Relaxed surfaces of Cr3Se3Te (P63/m)

Miller indices refer to the conventional cell with roughly a = 10.1 Å, c = 3.7 Å. A slab's termination, or an adsorbate's site, needn't be the most stable one. Unless it was free, the lattice is the bulk crystal's, which may come from another functional.

A (10-11) slab (18 Cr, 18 Se and 6 Te atoms, net moment 60 μB), relaxed in r2SCAN:
42
Lattice="10.0592 0 0 5.0296 9.5405 0 0 0 24.3437" pbc="T T F"
Te 10.029 5.056 7.087
Se 3.614 4.488 7.236
Cr 5.923 3.948 7.918
Se 11.609 8.114 7.886
Se 7.758 2.281 8.114
Cr 9.28 7.326 8.248
Cr 3.133 2.435 8.494
Cr 12.042 5.673 8.833
Se 7.075 5.91 8.874
Cr 6.086 0.686 9.118
Se 3.564 0.042 9.18
Cr 8.912 4.172 9.416
Se 11.4 3.357 9.921
Te 5.048 3.076 10.278
Te 10.075 6.499 10.743
Se 3.619 6.215 10.784
Cr 6.118 5.447 11.184
Se 6.613 0.062 11.474
Cr 9.098 8.934 11.619
Cr 2.95 3.932 11.827
Se 7.986 3.757 11.85
Cr 12.139 7.194 12.516
Se 7.102 7.369 12.493
Cr 5.991 2.193 12.725
Se 3.446 1.524 12.869
Cr 8.97 5.68 13.16
Te 5.013 4.628 13.601
Se 11.47 4.912 13.56
Te 10.041 8.05 14.066
Se 13.748 7.77 14.422
Cr 6.177 6.954 14.927
Cr 3.973 0.9 15.226
Se 6.495 1.544 15.164
Se 8.013 5.217 15.469
Cr 3.046 5.454 15.511
Cr 11.956 8.691 15.849
Cr 5.809 3.801 16.096
Se 7.331 8.845 16.229
Cr 9.166 7.179 16.426
Se 3.48 3.013 16.457
Se 11.474 6.639 17.108
Te 5.06 6.071 17.257

A (20-21) slab (24 Cr, 24 Se and 8 Te atoms, net moment 80 μB), relaxed in r2SCAN with the first 20 atoms held:
56
Lattice="10.0592 0 0 5.0296 11.6797 0 0 0 26.4221" pbc="T T F"
Se 8.472 8.724 10.987
Cr 6.126 2.784 11.076
Se 7.079 5.063 11.649
Cr 12.077 4.904 11.79
Cr 3.012 1.593 12.139
Se 8.01 1.435 12.281
Cr 8.963 3.714 12.853
Se 11.646 9.454 12.943
Te 10.059 6.275 13.174
Cr 5.951 0.177 13.404
Se 3.636 6.076 13.352
Cr 9.138 8.911 13.427
Se 1.393 3.013 13.479
Te 5.03 2.814 13.657
Se 8.472 11.315 13.888
Cr 6.126 5.375 13.978
Se 7.079 7.654 14.55
Cr 12.077 7.495 14.692
Cr 3.012 4.184 15.041
Se 8.01 4.026 15.183
Se 11.522 4.438 7.19
Te 10.032 1.258 7.336
Se 3.635 0.85 7.629
Te 10.062 9.37 7.704
Cr 9.164 3.756 7.842
Cr 10.76 6.653 7.848
Se 8.416 6.106 8.166
Cr 6.046 0.182 8.313
Cr 2.003 2.34 8.791
Se 7.101 2.447 8.782
Cr 8.173 10.661 9.229
Se 12.985 10.557 9.298
Cr 8.991 1.063 9.866
Se 11.634 6.921 10.088
Te 10.084 3.699 10.388
Cr 10.991 9.355 10.439
Se 1.445 0.434 10.471
Se 3.621 3.469 10.466
Cr 9.102 6.286 10.56
Te 5.028 0.271 10.849
Cr 8.965 6.32 15.762
Te 10.076 8.846 15.944
Se 6.463 0.397 16.003
Se 3.814 8.77 16.205
Cr 5.86 2.836 16.278
Cr 8.997 11.465 16.322
Se 11.44 5.597 16.371
Se 3.494 2.199 16.801
Te 5.009 5.392 16.798
Cr 6.223 7.953 16.878
Cr 12.076 10.039 17.35
Cr 13 7.005 17.699
Se 7.29 10.142 17.707
Se 8.025 6.657 18.065
Cr 9.219 8.733 18.437
Se 11.595 8.442 19.213
